Relaxed surfaces of ScGeTe3 (R-3)

Miller indices refer to the conventional cell with roughly a = 7.2 Å, c = 21.2 Å. A slab's termination, or an adsorbate's site, needn't be the most stable one. Unless it was free, the lattice is the bulk crystal's, which may come from another functional.

A (0001) slab (4 Ge, 4 Sc and 12 Te atoms), relaxed in r2SCAN+rVV10:
20
Lattice="7.0909 0 0 -3.5454 6.1409 0 0 0 25.7532" pbc="T T F"
Te 2.491 0.004 7.435
Te 5.842 2.155 7.435
Te 2.303 3.982 7.435
Ge 0 0 8.115
Sc 3.545 2.047 9.306
Sc 0 4.094 9.293
Ge 0 0 10.505
Te 1.243 2.163 11.169
Te -2.294 3.983 11.169
Te 1.051 6.136 11.169
Te 2.294 0.111 14.584
Te 5.848 1.931 14.584
Te 2.495 4.099 14.584
Ge 0 4.094 15.248
Sc 3.545 2.047 16.447
Sc 0 0 16.46
Ge 0 4.094 17.638
Te 4.788 0.112 18.318
Te 1.249 1.939 18.318
Te 4.6 4.09 18.318
